Relaxed structures: F-43m ScPtSb(110) on P21/c As2Se3(010)

2 cells of ScPtSb(110) on 1 of As2Se3(010), with [1-10] along [100]; the film is strained by −3.7% and −4.6% in the plane and +3.6% along its normal. The learned potential PET-MAD placed the film on the substrate, for up to three pairs of terminations. DFT then relaxed up to 6 Å on each side of the interface, with the rest of the substrate held and the rest of the film rigid, and the same atoms of each slab alone.

The strained slab of F-43m ScPtSb(110) alone (20 Pt, 20 Sb and 20 Sc atoms), relaxed in r2SCAN+rVV10:
60
Lattice="4.3063 0 0 -0.1093 12.1222 0 0 0 34.56" pbc="T T F"
Sb 3.025 1.195 6.605
Sb 2.972 7.256 6.605
Sc 3.013 4.341 6.933
Sc 2.96 10.402 6.933
Pt 0.866 2.795 7.039
Pt 0.813 8.857 7.039
Sc 0.905 1.407 9.156
Sb 0.858 4.394 9.171
Pt 3.008 5.908 9.18
Sc 0.849 7.469 9.156
Sb 0.804 10.455 9.171
Pt 2.954 11.969 9.18
Sb 3.042 1.35 11.472
Pt 0.883 2.917 11.479
Sc 3.028 4.454 11.481
Sb 2.987 7.411 11.472
Pt 0.828 8.978 11.479
Sc 2.973 10.515 11.481
Sc 0.903 1.435 13.79
Sb 0.862 4.387 13.79
Pt 3.009 5.953 13.79
Sc 0.849 7.496 13.79
Sb 0.807 10.448 13.79
Pt 2.954 12.014 13.79
Sb 3.042 1.356 16.111
Pt 0.883 2.923 16.111
Sc 3.029 4.465 16.111
Sb 2.987 7.417 16.111
Pt 0.829 8.984 16.111
Sc 2.974 10.527 16.111
Sc 0.903 1.435 18.432
Sb 0.862 4.387 18.432
Pt 3.009 5.953 18.432
Sc 0.849 7.496 18.432
Sb 0.807 10.448 18.432
Pt 2.954 12.014 18.432
Sb 3.042 1.356 20.753
Pt 0.883 2.923 20.752
Sc 3.029 4.465 20.753
Sb 2.987 7.417 20.753
Pt 0.829 8.984 20.752
Sc 2.974 10.527 20.753
Sc 0.903 1.435 23.074
Sb 0.862 4.387 23.074
Pt 3.009 5.953 23.073
Sc 0.849 7.496 23.074
Sb 0.807 10.448 23.074
Pt 2.954 12.014 23.073
Sb 3.041 1.371 25.381
Pt 0.886 2.917 25.391
Sc 3.03 4.451 25.392
Sb 2.986 7.432 25.381
Pt 0.831 8.979 25.391
Sc 2.975 10.512 25.392
Pt 3.003 5.841 27.539
Pt 2.949 11.902 27.539
Sc 0.897 1.352 27.639
Sc 0.842 7.413 27.639
Sb 0.854 4.267 27.924
Sb 0.799 10.328 27.924
